Relaxed point defects in NaSiSe2 (P2/m)

Each is one defect in a periodic cell, named by the atoms that it adds and removes. Nearby atoms may have rearranged, and its site needn't be the most stable one. Unless it was free, the lattice is the bulk crystal's, which may come from another functional.

One interstitial Se atom (Na12Se25Si12, charge +1, atomic moments summing to 0.6 μB), relaxed in r2SCAN+rVV10:
49
Lattice="6.9199 -7.3993 -0.2112 2.475 7.3993 -7.9391 4.4448 7.3993 7.7279" pbc="T T T"
Si 9.179 0.006 -6.967
Se 10.429 1.864 -6.171
Se 7.187 3.894 -6.234
Se 3.536 5.566 -5.956
Na 7.916 -1.917 -4.297
Na 7.799 1.995 -4.256
Na 8.355 5.596 -4.136
Se 8.913 0.099 -2.54
Se 5.774 5.641 -2.253
Se 5.892 9.248 -2.289
Se 5.625 -1.851 -2.215
Se 5.575 1.884 -2.074
Se 8.924 3.713 -2.112
Se 9.225 7.377 -2.075
Se 2.062 3.729 -2.026
Se 2.133 0.129 -1.826
Si 6.95 0.009 -1.533
Si 6.93 -3.667 -1.427
Si 7.114 7.427 -1.45
Si 7.067 11.087 -1.41
Si 6.868 3.741 -1.326
Na 10.456 1.838 -0.736
Na 3.269 5.788 -0.637
Na 10.369 5.465 -0.322
Na 10.385 9.309 -0.23
Na 3.374 -1.698 -0.055
Na 3.317 2.036 -0.001
Si 7.02 -0.015 0.791
Si 6.768 -3.679 0.903
Si 6.975 7.439 0.885
Si 6.808 11.092 0.914
Si 6.634 3.757 1.029
Se 8.345 1.803 1.316
Se 11.632 3.552 1.402
Se 11.54 7.393 1.48
Se 4.808 7.58 1.537
Se 8.153 -1.89 1.597
Se 4.611 4.991 1.599
Se 4.964 -0.044 1.731
Se 8.087 5.528 1.772
Se 8.113 9.287 1.775
Se 5.091 2.58 2.333
Na 5.674 9.246 3.772
Na 7.45 1.904 3.996
Na 5.958 5.619 3.965
Se 10.139 1.839 5.553
Se 3.317 5.523 5.72
Se 6.714 3.785 5.943
Si 4.486 7.392 6.589

One interstitial Se atom (Na12Se25Si12, charge -1, atomic moments summing to 0.6 μB), relaxed in r2SCAN+rVV10:
49
Lattice="6.9199 -7.3993 -0.2112 2.475 7.3993 -7.9391 4.4448 7.3993 7.7279" pbc="T T T"
Si 9.253 -0.278 -7.015
Se 7.512 3.723 -6.229
Se 3.757 8.748 -6.181
Se 3.584 5.312 -5.977
Na 8.376 1.864 -4.303
Na 8.499 5.6 -4.302
Na 8.034 -1.924 -4.169
Se 5.728 1.904 -2.382
Se 9.069 0.027 -2.274
Se 5.764 5.615 -2.348
Se 9.123 7.453 -2.168
Se 5.735 9.208 -2.24
Se 9.018 3.728 -2.14
Se 5.848 -1.907 -1.972
Se 2.274 3.67 -2.023
Si 7.01 0.112 -1.465
Si 6.932 3.747 -1.474
Si 7.035 7.393 -1.453
Si 6.975 11.056 -1.423
Si 7.258 -3.707 -1.161
Na 10.285 1.834 -0.373
Na 10.341 5.543 -0.35
Na 3.534 5.606 -0.306
Na 10.455 9.293 -0.265
Na 3.512 1.798 -0.224
Na 3.496 -1.89 -0.05
Si 6.79 0.274 0.841
Si 6.707 3.81 0.847
Si 6.791 7.394 0.873
Si 6.751 10.977 0.907
Si 7.224 -3.716 1.227
Se 8.245 -1.351 1.4
Se 11.603 3.632 1.464
Se 11.641 7.327 1.507
Se 4.637 3.754 1.624
Se 4.727 7.402 1.633
Se 4.766 0.05 1.688
Se 8.01 2.083 1.692
Se 8.026 5.586 1.679
Se 8.054 9.188 1.693
Se 8.584 -3.634 3.082
Na 5.62 1.907 3.698
Na 5.61 5.529 3.695
Na 5.599 9.208 3.768
Se 10.174 -1.888 5.487
Se 6.612 7.317 5.741
Se 10.308 1.88 5.765
Se 6.583 3.689 5.791
Si 4.561 7.302 6.567

Na in place of one Si atom (Na13Se24Si11, charge +1), relaxed in r2SCAN+rVV10:
48
Lattice="6.9199 -7.3993 -0.2112 2.475 7.3993 -7.9391 4.4448 7.3993 7.7279" pbc="T T T"
Na 8.725 -0.797 -6.855
Se 7.296 3.281 -6.173
Se 6.938 0.937 -5.777
Se 4.022 5.136 -5.825
Na 8.744 -1.787 -4.054
Na 8.117 5.421 -4.097
Na 8.961 1.869 -4.022
Se 5.839 -1.7 -2.474
Se 5.872 1.865 -2.224
Se 5.692 5.49 -2.162
Se 8.937 7.38 -2.152
Se 9.236 0.035 -1.952
Se 2.201 3.669 -1.971
Se 9.137 3.774 -1.966
Se 5.649 9.338 -2.019
Se 12.792 5.92 -1.866
Si 6.987 -3.552 -1.665
Si 7.09 0.014 -1.436
Si 7.02 3.692 -1.319
Si 6.882 7.372 -1.332
Si 7.057 11.135 -1.243
Na 10.163 9.27 -0.507
Na 3.274 -1.919 -0.291
Na 3.66 1.704 -0.304
Na 10.369 2.017 -0.075
Na 3.449 5.453 -0.057
Na 10.114 5.728 -0.121
Si 6.861 -3.862 0.631
Si 6.8 -0.183 0.885
Se 1.002 1.451 0.906
Si 6.713 3.563 0.996
Si 6.646 7.291 0.993
Si 7.004 11.059 1.092
Se 4.714 -0.39 1.612
Se 11.803 4.065 1.592
Se 8.035 -2.096 1.681
Se 4.613 3.514 1.693
Se 7.957 1.686 1.805
Se 7.881 5.439 1.848
Se 4.574 7.396 1.762
Se 7.974 9.041 1.761
Na 5.662 9.344 3.607
Na 5.424 1.686 3.72
Na 5.335 5.504 3.743
Se 10.228 1.959 5.338
Se 6.746 7.398 5.479
Se 6.505 3.687 5.612
Si 4.84 7.839 6.453

Na in place of one Si atom (Na13Se24Si11, charge -1), relaxed in r2SCAN+rVV10:
48
Lattice="6.9199 -7.3993 -0.2112 2.475 7.3993 -7.9391 4.4448 7.3993 7.7279" pbc="T T T"
Se 7.281 3.655 -6.307
Se 3.902 5.117 -5.666
Na 8.012 1.768 -4.269
Na 8.091 -1.792 -4.178
Na 8.151 5.493 -4.222
Se 5.696 -1.739 -2.295
Se 5.754 1.912 -2.212
Se 5.758 5.582 -2.177
Se 9.093 7.378 -2.181
Se 9.091 0.049 -2.142
Se 9.08 3.703 -2.117
Se 2.175 3.771 -2.051
Se 5.815 9.335 -2.071
Se 12.929 5.881 -1.883
Si 6.992 -3.551 -1.598
Si 7.001 0.041 -1.449
Si 7.006 3.716 -1.362
Si 7.047 7.398 -1.346
Si 7.203 11.115 -1.184
Na 10.409 1.878 -0.279
Na 3.559 1.87 -0.235
Na 3.465 5.561 -0.154
Na 10.401 9.087 -0.182
Na 10.222 5.62 -0.139
Na 3.324 -1.859 -0.021
Si 6.772 -3.755 0.679
Si 6.781 -0.061 0.88
Na 13.108 6.537 0.88
Se 0.912 1.445 0.968
Si 6.732 3.627 0.964
Si 6.846 7.291 0.986
Si 7.023 10.976 1.137
Se 11.771 3.749 1.439
Se 8.071 -1.975 1.591
Se 4.732 -0.029 1.692
Se 8.032 1.761 1.72
Se 4.647 3.654 1.721
Se 4.753 7.367 1.716
Se 8.032 5.388 1.793
Se 8.145 9.033 1.785
Se 10.914 7.375 2.04
Na 5.771 9.296 3.626
Na 5.625 1.833 3.771
Na 5.585 5.523 3.79
Se 10.29 1.937 5.358
Se 6.829 7.43 5.593
Se 6.703 3.687 5.775
Si 4.897 7.856 6.539

Na in place of one Si atom (Na13Se24Si11, charge -3), relaxed in r2SCAN+rVV10:
48
Lattice="6.9199 -7.3993 -0.2112 2.475 7.3993 -7.9391 4.4448 7.3993 7.7279" pbc="T T T"
Na 9.311 0.027 -6.435
Se 7.329 3.769 -6.318
Se 3.813 5.095 -5.755
Na 7.977 -1.901 -4.255
Na 7.979 1.894 -4.256
Na 8.187 5.545 -4.256
Se 9.031 0.03 -2.197
Se 5.68 1.9 -2.202
Se 9.054 3.714 -2.152
Se 5.739 5.55 -2.247
Se 9.112 7.369 -2.216
Se 5.786 9.18 -2.178
Se 5.728 -1.839 -2.119
Se 2.19 3.743 -2.002
Si 7.056 -3.686 -1.362
Si 6.956 0.046 -1.441
Si 6.98 3.708 -1.411
Si 7.052 7.346 -1.414
Si 7.045 11.077 -1.363
Na 10.386 1.833 -0.378
Na 10.554 5.662 -0.259
Na 3.421 5.556 -0.159
Na 10.531 9.133 -0.228
Na 3.303 -1.862 -0.066
Na 3.252 1.839 -0.086
Si 6.766 0.102 0.881
Si 6.767 3.734 0.908
Si 6.869 7.313 0.91
Si 6.98 -3.644 0.99
Si 6.9 11.026 0.983
Se 11.681 3.625 1.41
Se 4.78 7.338 1.648
Se 8.083 -1.626 1.668
Se 4.705 0.04 1.685
Se 8.04 1.909 1.688
Se 4.701 3.687 1.675
Se 8.113 5.47 1.688
Se 8.094 9.11 1.66
Se 11.123 7.381 1.902
Se 1.405 2.324 2.241
Na 5.627 1.858 3.74
Na 5.683 9.252 3.707
Na 5.671 5.495 3.754
Se 10.273 1.949 5.485
Se 6.716 7.383 5.591
Se 3.354 5.445 5.679
Se 6.649 3.619 5.794
Si 4.718 7.392 6.685

Na in place of one Si atom (Na13Se24Si11, charge -2, atomic moments summing to 0.6 μB), relaxed in r2SCAN+rVV10:
48
Lattice="6.9199 -7.3993 -0.2112 2.475 7.3993 -7.9391 4.4448 7.3993 7.7279" pbc="T T T"
Na 9.502 0.012 -6.487
Se 7.289 3.588 -6.292
Se 3.897 5.074 -5.693
Na 8.12 5.504 -4.27
Na 8.155 1.849 -4.188
Na 8.194 -1.859 -4.126
Se 9.043 7.376 -2.258
Se 5.701 1.876 -2.233
Se 9.041 3.724 -2.163
Se 5.7 5.549 -2.236
Se 5.752 -1.86 -2.12
Se 9.049 0.044 -2.116
Se 5.738 9.224 -2.143
Se 2.207 3.726 -1.93
Si 6.95 0.034 -1.409
Si 6.961 3.706 -1.428
Si 6.995 7.363 -1.423
Si 7.033 11.108 -1.374
Si 7.053 -3.719 -1.347
Na 10.474 5.633 -0.438
Na 10.483 9.129 -0.397
Na 10.367 1.923 -0.315
Na 3.31 -1.9 -0.087
Na 3.249 1.803 -0.08
Na 3.404 5.575 -0.103
Si 6.734 0.082 0.908
Si 6.754 3.707 0.893
Si 6.807 7.328 0.897
Si 6.964 -3.692 1.009
Si 6.953 11.093 0.984
Se 11.72 3.836 1.466
Se 8.024 -1.658 1.706
Se 4.659 -0.017 1.687
Se 8.013 1.896 1.717
Se 4.69 3.695 1.659
Se 8.054 5.481 1.669
Se 4.73 7.431 1.674
Se 8.059 9.108 1.656
Se 11.257 7.312 1.787
Se 1.424 2.342 2.299
Na 5.561 1.865 3.723
Na 5.635 5.52 3.732
Na 5.707 9.294 3.728
Se 10.281 1.928 5.452
Se 6.74 7.376 5.552
Se 3.345 5.477 5.668
Se 6.623 3.631 5.762
Si 4.745 7.399 6.641

Na in place of one Se atom (Na13Se23Si12, charge +3), relaxed in r2SCAN+rVV10:
48
Lattice="6.9199 -7.3993 -0.2112 2.475 7.3993 -7.9391 4.4448 7.3993 7.7279" pbc="T T T"
Se 7.274 3.746 -6.269
Se 7.194 0.064 -6.232
Se 3.511 5.42 -6.102
Na 4.988 7.343 -4.351
Na 7.956 -1.852 -4.21
Na 8.17 1.941 -4.216
Na 8.367 5.583 -4.206
Se 9.089 0.001 -2.263
Se 5.791 1.924 -2.321
Se 5.768 5.587 -2.158
Se 2.314 3.728 -2.123
Se 9.117 3.721 -2.136
Se 9.109 7.429 -2.125
Se 5.737 9.216 -2.131
Se 12.657 5.578 -1.808
Se 5.781 -1.822 -1.67
Si 7.265 -3.853 -1.456
Si 7.08 0.2 -1.384
Si 7.045 3.725 -1.401
Si 7.059 7.394 -1.327
Si 7.069 10.981 -1.288
Na 10.372 9.299 -0.356
Na 10.342 1.833 -0.33
Na 3.652 1.91 -0.296
Na 10.12 5.547 -0.159
Na 3.487 5.588 -0.178
Na 3.283 -1.829 -0.044
Si 13.321 6.734 0.332
Si 6.495 -2.96 0.499
Si 6.748 3.76 0.945
Si 6.852 0.279 0.951
Si 6.772 7.36 1
Si 6.784 10.845 1.026
Se 8.055 -1.636 1.542
Se 11.628 3.654 1.502
Se 4.747 0.071 1.66
Se 4.666 3.708 1.679
Se 4.685 7.392 1.703
Se 8.088 2.022 1.818
Se 7.995 5.541 1.831
Se 8.089 9.125 1.866
Na 5.59 5.542 3.718
Na 5.657 9.21 3.685
Na 5.744 1.907 3.759
Se 10.28 1.882 5.482
Se 6.729 7.409 5.703
Se 6.584 3.756 5.767
Si 4.74 7.603 6.533

Na in place of one Se atom (Na13Se23Si12, charge -1), relaxed in r2SCAN+rVV10:
48
Lattice="6.9199 -7.3993 -0.2112 2.475 7.3993 -7.9391 4.4448 7.3993 7.7279" pbc="T T T"
Si 9.523 0.005 -6.719
Se 7.436 3.714 -6.287
Se 3.658 5.276 -5.956
Na 4.67 9.168 -5.091
Na 7.899 1.816 -4.282
Na 8.187 5.544 -4.259
Na 8.087 -1.905 -4.215
Se 5.681 1.855 -2.254
Se 12.692 5.542 -2.324
Se 5.686 5.556 -2.262
Se 9.014 0.03 -2.193
Se 9.009 3.688 -2.163
Se 9.065 7.371 -2.158
Se 5.718 9.22 -2.219
Se 5.761 -1.889 -2.094
Se 2.211 3.721 -2.008
Si 6.948 0.011 -1.4
Si 6.925 3.705 -1.445
Si 6.988 7.351 -1.433
Si 7.005 11.084 -1.375
Si 7.147 -3.686 -1.188
Na 10.32 1.825 -0.347
Na 3.495 1.862 -0.293
Na 10.404 5.513 -0.322
Na 10.499 9.22 -0.268
Na 3.462 -1.927 -0.061
Na 3.349 5.575 -0.136
Si 6.759 0.105 0.932
Si 6.702 3.739 0.891
Si 6.766 7.37 0.896
Si 6.799 10.979 0.949
Si 7.206 -3.741 1.186
Se 11.639 3.598 1.489
Se 11.723 7.292 1.471
Se 4.662 0.047 1.72
Se 8.001 1.973 1.676
Se 4.635 3.713 1.71
Se 8 5.524 1.678
Se 4.709 7.364 1.677
Se 8.073 9.125 1.687
Se 8.107 -1.534 1.778
Na 5.82 1.847 3.736
Na 5.62 5.561 3.793
Na 5.621 9.193 3.82
Se 10.309 1.848 5.723
Se 6.598 3.652 5.791
Se 6.636 7.336 5.824
Si 4.622 7.37 6.788

Na in place of one Se atom (Na13Se23Si12, charge -3), loosely relaxed in r2SCAN+rVV10:
48
Lattice="6.9199 -7.3993 -0.2112 2.475 7.3993 -7.9391 4.4448 7.3993 7.7279" pbc="T T T"
Si 2.732 7.463 -6.408
Se 7.378 -0.065 -6.27
Se 7.382 3.693 -6.263
Se 3.711 5.252 -5.902
Na 4.752 9.266 -5.045
Na 8.165 -1.908 -4.219
Na 7.981 1.792 -4.235
Na 8.05 5.501 -4.139
Se 5.632 9.818 -2.373
Se 5.595 5.043 -2.298
Se 5.75 1.586 -2.21
Se 5.793 -1.962 -2.088
Se 9.086 -0.057 -2.141
Se 9.014 3.598 -2.139
Se 8.805 7.353 -2.094
Se 2.258 0.025 -1.876
Se 2.197 3.707 -1.949
Si 6.501 7.331 -1.79
Si 6.915 3.477 -1.435
Si 6.98 11.331 -1.444
Si 7.021 -0.132 -1.338
Si 7.126 -3.68 -1.152
Na 10.447 1.836 -0.407
Na 10.353 5.568 -0.378
Na 3.606 1.892 -0.278
Na 10.388 9.195 -0.312
Na 3.454 5.526 -0.124
Na 3.48 -1.899 -0.041
Si 6.602 7.321 0.614
Si 6.749 3.647 0.891
Si 6.82 11.048 0.871
Si 6.834 0.017 1
Si 7.152 -3.782 1.207
Se 11.66 3.662 1.461
Se 7.963 9.078 1.499
Se 7.952 5.521 1.573
Se 4.717 0.033 1.734
Se 4.648 7.378 1.709
Se 8.045 1.901 1.759
Se 4.683 3.684 1.753
Se 8.118 -1.649 1.898
Na 5.696 5.628 3.766
Na 5.668 9.218 3.767
Na 5.763 1.858 3.865
Se 10.292 -1.52 5.693
Se 10.321 1.904 5.784
Se 6.621 3.775 5.793
Si 4.707 7.533 6.87

Si in place of one Na atom (Na11Se24Si13, charge +1), relaxed in r2SCAN+rVV10:
48
Lattice="6.9199 -7.3993 -0.2112 2.475 7.3993 -7.9391 4.4448 7.3993 7.7279" pbc="T T T"
Si 9.333 -0.045 -6.996
Se 7.283 0.011 -6.21
Se 7.256 3.667 -6.191
Se 3.684 5.521 -5.99
Na 8.195 -1.863 -4.206
Na 8.143 1.842 -4.167
Na 8.105 5.555 -4.174
Se 5.787 -1.883 -2.219
Se 9.056 -0.003 -2.171
Se 9.034 3.679 -2.157
Se 5.71 5.56 -2.172
Se 9.064 7.387 -2.157
Se 5.738 9.254 -2.155
Se 5.647 1.841 -2.095
Se 2.251 0.026 -1.827
Se 2.237 3.672 -1.81
Si 7.021 -3.717 -1.366
Si 6.996 -0.018 -1.389
Si 6.976 3.717 -1.379
Si 7.003 7.396 -1.374
Si 7.044 11.09 -1.394
Na 10.357 1.855 -0.306
Na 10.375 5.543 -0.321
Na 10.391 9.22 -0.344
Na 3.48 -1.956 -0.125
Si 3.39 1.839 -0.148
Na 3.453 5.635 -0.072
Si 6.829 -3.668 0.95
Si 6.782 -0.009 0.929
Si 6.774 3.695 0.937
Si 6.834 11.086 0.937
Si 6.797 7.396 0.956
Se 11.694 3.698 1.512
Se 4.667 0.004 1.616
Se 4.664 3.662 1.638
Se 8.015 1.84 1.735
Se 8.107 9.234 1.717
Se 8.06 -1.827 1.78
Se 1.287 1.854 1.789
Se 8.04 5.531 1.756
Se 4.746 7.41 1.776
Na 5.613 1.825 3.74
Na 5.669 5.525 3.729
Na 5.771 9.256 3.756
Se 10.246 -1.844 5.522
Se 10.252 1.834 5.527
Se 6.624 3.692 5.734
Si 4.563 7.39 6.568

Si in place of one Na atom (Na11Se24Si13, charge +3), relaxed in r2SCAN+rVV10:
48
Lattice="6.9199 -7.3993 -0.2112 2.475 7.3993 -7.9391 4.4448 7.3993 7.7279" pbc="T T T"
Si 9.284 -0.057 -6.785
Se 7.242 0.139 -5.756
Se 3.61 5.495 -5.842
Se 10.334 1.865 -5.726
Se 7.268 3.618 -5.723
Na 8.028 -2.118 -4.163
Si 8.159 1.851 -4.188
Na 8.267 5.825 -4.215
Se 9.042 0.083 -2.653
Se 5.979 1.837 -2.646
Se 9.068 3.567 -2.623
Se 5.778 5.605 -2.318
Se 12.659 5.573 -2.262
Se 5.833 9.286 -2.245
Se 5.663 -1.905 -2.146
Se 9.148 7.371 -2.072
Se 2.074 0.056 -1.791
Se 2.062 3.769 -1.746
Si 7.027 -0.071 -1.571
Si 7.028 3.759 -1.589
Si 7.041 7.429 -1.397
Si 7.073 11.115 -1.359
Si 6.9 -3.715 -1.231
Na 10.495 1.836 -0.496
Na 10.384 5.552 -0.318
Na 10.263 9.27 -0.158
Na 3.319 -1.855 -0.066
Na 3.467 1.855 -0.115
Na 3.599 5.557 -0.147
Si 6.94 0.023 0.796
Si 6.901 3.684 0.787
Si 6.771 7.391 0.925
Si 6.801 11.066 0.963
Si 6.809 -3.629 1.137
Se 11.614 3.725 1.424
Se 4.859 -0.059 1.521
Se 8.21 1.859 1.519
Se 4.85 3.648 1.573
Se 8.103 5.533 1.615
Se 8.167 -1.793 1.714
Se 4.709 7.401 1.704
Se 8.017 9.215 1.814
Na 5.818 1.87 3.694
Na 5.683 5.552 3.753
Na 5.559 9.236 3.814
Se 10.079 1.846 5.775
Se 6.66 3.705 5.801
Si 4.467 7.419 6.718

Si in place of one Na atom (Na11Se24Si13, charge +2, atomic moments summing to 0.6 μB), relaxed in r2SCAN+rVV10:
48
Lattice="6.9199 -7.3993 -0.2112 2.475 7.3993 -7.9391 4.4448 7.3993 7.7279" pbc="T T T"
Si 9.397 -0.054 -6.974
Se 7.339 0.02 -6.221
Se 7.276 3.661 -6.195
Se 3.734 5.503 -5.989
Na 8.26 -1.863 -4.221
Na 8.123 1.84 -4.175
Na 8.049 5.55 -4.157
Se 5.843 -1.941 -2.26
Se 9.038 0.017 -2.181
Se 8.976 3.665 -2.156
Se 5.654 5.577 -2.181
Se 9.027 7.379 -2.173
Se 5.714 9.277 -2.134
Se 5.551 1.823 -2.036
Se 2.368 0.065 -1.728
Se 2.351 3.655 -1.68
Si 6.976 -0.04 -1.416
Si 6.915 3.735 -1.406
Si 6.971 7.401 -1.375
Si 7.064 11.091 -1.397
Si 7.08 -3.727 -1.334
Na 10.414 9.203 -0.387
Na 10.338 1.882 -0.266
Na 10.371 5.541 -0.321
Na 3.498 -2.065 -0.182
Si 3.425 1.841 -0.108
Na 3.422 5.745 -0.036
Si 6.745 0.009 0.891
Si 6.721 3.682 0.898
Si 6.864 11.076 0.936
Si 6.858 -3.662 0.973
Si 6.771 7.398 0.958
Se 4.561 0.025 1.466
Se 4.546 3.62 1.516
Se 11.73 3.707 1.525
Se 8.131 9.207 1.698
Se 7.995 -1.77 1.822
Se 7.928 1.846 1.753
Se 1.375 1.866 1.786
Se 7.962 5.488 1.761
Se 4.737 7.425 1.831
Na 5.513 1.81 3.726
Na 5.661 5.532 3.738
Na 5.864 9.274 3.772
Se 10.348 1.833 5.527
Se 6.623 3.671 5.668
Se 3.387 5.597 5.737
Si 4.631 7.398 6.601

Si in place of one Se atom (Na12Se23Si13, charge +2), relaxed in r2SCAN+rVV10:
48
Lattice="6.9199 -7.3993 -0.2112 2.475 7.3993 -7.9391 4.4448 7.3993 7.7279" pbc="T T T"
Si 9.167 0.066 -6.948
Se 7.121 0.305 -6.134
Se 7.553 4.417 -6.106
Se 3.411 5.569 -5.871
Se 3.669 9.218 -5.905
Na 7.928 -1.807 -4.302
Na 8.224 2.031 -4.133
Na 9.476 5.54 -3.933
Se 9.305 -0.051 -2.494
Se 12.487 5.575 -2.274
Se 5.897 5.502 -2.249
Se 5.92 1.834 -2.131
Se 2.051 3.708 -2.118
Se 5.695 9.194 -2.145
Se 9.118 7.505 -2.025
Se 9.221 3.648 -1.948
Se 5.737 -1.677 -1.619
Si 7.412 0.144 -1.448
Si 6.886 11.083 -1.359
Si 7.037 -3.719 -1.317
Si 7.115 3.719 -1.322
Si 7.022 7.373 -1.345
Na 3.673 5.408 -0.387
Na 3.373 1.739 -0.299
Na 10.41 1.737 -0.3
Na 2.618 -1.803 -0.176
Na 10.219 9.462 -0.188
Na 10.267 5.684 -0.126
Si 5.073 -0.866 0.718
Si 7.311 -0.064 0.86
Si 7.137 -3.629 0.997
Si 6.821 3.635 1.002
Si 6.761 7.358 0.983
Si 6.649 11.086 0.98
Se 11.486 3.716 1.49
Se 8.608 -1.893 1.579
Se 4.709 3.389 1.635
Se 4.656 7.268 1.637
Se 7.931 9.265 1.816
Se 7.971 5.519 1.884
Se 8.111 1.84 1.95
Na 5.391 5.449 3.706
Na 5.328 9.227 3.67
Na 5.603 1.753 3.799
Se 6.363 7.444 5.64
Se 10.016 1.978 5.728
Se 6.454 3.692 5.73
Si 4.372 7.454 6.579

Si in place of one Se atom (Na12Se23Si13, charge +4), relaxed in r2SCAN+rVV10:
48
Lattice="6.9199 -7.3993 -0.2112 2.475 7.3993 -7.9391 4.4448 7.3993 7.7279" pbc="T T T"
Si 2.731 7.467 -6.89
Se 7.671 0.735 -6.078
Se 7.464 4.545 -6.11
Se 3.693 5.509 -6.019
Si 9.87 1.886 -5.595
Na 5.983 2.665 -4.493
Na 8.149 -1.601 -4.35
Na 9.629 5.078 -3.912
Se 12.661 5.494 -2.373
Se 5.684 -1.786 -2.331
Se 8.903 0.456 -2.248
Se 8.806 2.899 -2.216
Se 5.846 5.361 -2.227
Se 5.836 9.072 -2.166
Se 2.155 4.054 -2.003
Se 9.184 7.065 -2.003
Se 5.358 1.765 -1.881
Si 6.988 -3.582 -1.466
Si 6.786 0.007 -1.382
Si 7.036 11.009 -1.411
Si 7.072 7.221 -1.326
Si 6.782 3.49 -1.219
Na 10.389 9.235 -0.484
Na 3.31 -1.803 -0.361
Na 10.637 1.824 -0.149
Na 3.772 5.417 -0.085
Na 3.012 1.898 -0.039
Na 10.573 5.71 -0.02
Si 6.992 -3.594 0.877
Si 7.042 -0.087 0.931
Si 6.841 11.083 0.912
Si 6.827 7.237 1
Si 6.801 3.527 1.109
Se 8.416 -1.837 1.544
Se 11.722 3.79 1.566
Se 8.096 9.177 1.649
Se 4.916 -0.394 1.839
Se 8.176 1.737 1.795
Se 8.052 5.384 1.848
Se 4.777 7.285 1.792
Se 4.734 3.245 1.884
Na 5.705 9.34 3.732
Na 5.615 5.424 3.778
Na 5.92 1.572 3.954
Se 10.22 1.913 5.514
Se 6.602 7.473 5.648
Se 6.627 3.625 5.742
Si 4.545 7.416 6.456

Si in place of one Se atom (Na12Se23Si13, charge -2), loosely relaxed in r2SCAN+rVV10:
48
Lattice="6.9199 -7.3993 -0.2112 2.475 7.3993 -7.9391 4.4448 7.3993 7.7279" pbc="T T T"
Si 9.362 0.181 -6.858
Se 7.202 3.73 -6.265
Se 3.635 5.504 -5.989
Na 8.179 1.852 -4.283
Na 8.157 5.529 -4.257
Na 8.138 -1.819 -4.221
Se 12.685 5.499 -2.395
Se 5.767 -1.804 -2.178
Se 9.078 0.029 -2.162
Se 5.744 1.878 -2.164
Se 9.077 3.709 -2.168
Se 5.741 5.552 -2.161
Se 9.082 7.386 -2.18
Se 5.744 9.218 -2.169
Se 2.157 3.725 -1.983
Si 7.009 0.012 -1.386
Si 7.02 3.706 -1.383
Si 7.024 7.389 -1.388
Si 7.003 11.083 -1.385
Si 7.047 -3.706 -1.265
Na 10.433 5.547 -0.354
Na 10.361 1.847 -0.333
Na 10.415 9.252 -0.31
Na 3.453 -1.842 -0.113
Na 3.366 1.844 -0.125
Na 3.386 5.533 -0.103
Si 6.836 -0.025 0.944
Si 6.828 3.712 0.943
Si 6.834 7.398 0.939
Si 6.831 11.115 0.947
Si 6.899 -3.891 1.072
Se 11.668 3.665 1.49
Se 11.632 7.37 1.472
Se 8.092 -1.81 1.749
Se 4.759 0.031 1.687
Se 8.087 1.87 1.73
Se 4.758 3.699 1.693
Se 8.111 5.557 1.723
Se 4.76 7.385 1.696
Se 8.083 9.233 1.722
Si 1.354 1.843 2.087
Na 5.64 1.84 3.729
Na 5.642 5.539 3.763
Na 5.633 9.239 3.793
Se 10.215 1.853 5.616
Se 6.598 3.667 5.774
Se 6.597 7.366 5.762
Si 4.565 7.413 6.683

Si in place of one Se atom (Na12Se23Si13, charge +3, atomic moments summing to 0.6 μB), loosely relaxed in r2SCAN+rVV10:
48
Lattice="6.9199 -7.3993 -0.2112 2.475 7.3993 -7.9391 4.4448 7.3993 7.7279" pbc="T T T"
Si 2.73 7.444 -6.864
Se 7.361 4.59 -6.234
Se 7.626 0.617 -6.1
Se 3.702 5.491 -5.997
Si 9.771 1.852 -5.537
Na 6.283 2.59 -4.431
Na 8.146 -1.688 -4.308
Na 9.049 5.349 -3.957
Se 12.659 5.513 -2.362
Se 5.739 -1.815 -2.259
Se 9.096 0.08 -2.228
Se 5.851 5.432 -2.175
Se 5.823 9.133 -2.155
Se 9.002 3.244 -2.126
Se 2.16 3.853 -1.993
Se 9.187 7.258 -1.969
Se 5.595 1.758 -1.872
Si 6.998 -3.634 -1.412
Si 7.017 -0.053 -1.413
Si 7.034 11.044 -1.395
Si 6.978 3.583 -1.256
Si 7.066 7.294 -1.315
Na 3.311 -1.746 -0.428
Na 10.358 9.289 -0.38
Na 10.328 5.36 -0.301
Na 10.563 1.759 -0.211
Na 3.163 1.828 -0.119
Na 3.653 5.452 -0.137
Si 6.955 -3.597 0.937
Si 7.099 -0.086 0.914
Si 6.837 11.084 0.928
Si 6.832 7.27 1.011
Si 6.843 3.549 1.064
Se 11.695 3.793 1.522
Se 8.369 -1.865 1.697
Se 8.072 9.204 1.743
Se 4.922 -0.293 1.771
Se 8.204 1.755 1.802
Se 4.765 3.213 1.833
Se 4.761 7.258 1.765
Se 8.049 5.421 1.874
Na 5.557 9.31 3.697
Na 5.571 5.412 3.757
Na 5.919 1.646 3.936
Se 10.165 1.893 5.592
Se 6.573 7.486 5.593
Se 6.625 3.662 5.751
Si 4.542 7.414 6.483

Se in place of one Na atom (Na11Se25Si12, charge +1), relaxed in r2SCAN+rVV10:
48
Lattice="6.9199 -7.3993 -0.2112 2.475 7.3993 -7.9391 4.4448 7.3993 7.7279" pbc="T T T"
Si 9.472 0.013 -6.97
Se 7.419 0.105 -6.04
Se 7.41 3.62 -6.009
Se 3.712 5.505 -5.96
Na 8.123 -1.951 -4.215
Se 8.161 1.856 -4.175
Na 8.183 5.659 -4.172
Se 8.898 0.085 -2.373
Se 8.889 3.602 -2.346
Se 12.692 5.549 -2.349
Se 5.664 -1.892 -2.166
Se 5.678 5.599 -2.198
Se 5.772 9.258 -2.202
Se 9.093 7.355 -2.079
Se 5.518 1.845 -2.032
Se 2.154 3.767 -1.931
Si 7.012 -3.678 -1.353
Si 6.854 0.007 -1.418
Si 6.835 3.69 -1.405
Si 6.997 7.404 -1.366
Si 7.055 11.089 -1.387
Na 10.388 1.848 -0.413
Na 10.401 5.564 -0.308
Na 10.375 9.255 -0.241
Na 3.429 -1.851 -0.113
Na 3.456 1.852 -0.109
Na 3.49 5.549 -0.097
Si 6.826 -0.01 0.916
Si 6.784 3.713 0.933
Si 6.844 11.096 0.935
Si 6.977 -3.708 0.98
Si 6.785 7.411 0.955
Se 11.669 3.732 1.437
Se 8.094 1.859 1.635
Se 8.164 -1.804 1.724
Se 4.766 -0.053 1.706
Se 8.075 5.554 1.702
Se 4.717 7.422 1.716
Se 1.396 1.856 1.809
Se 4.744 3.687 1.757
Se 8.071 9.241 1.766
Na 5.728 1.829 3.753
Na 5.685 5.55 3.754
Na 5.648 9.271 3.758
Se 10.196 1.849 5.651
Se 6.648 3.679 5.792
Se 6.627 7.413 5.751
Si 4.584 7.393 6.571
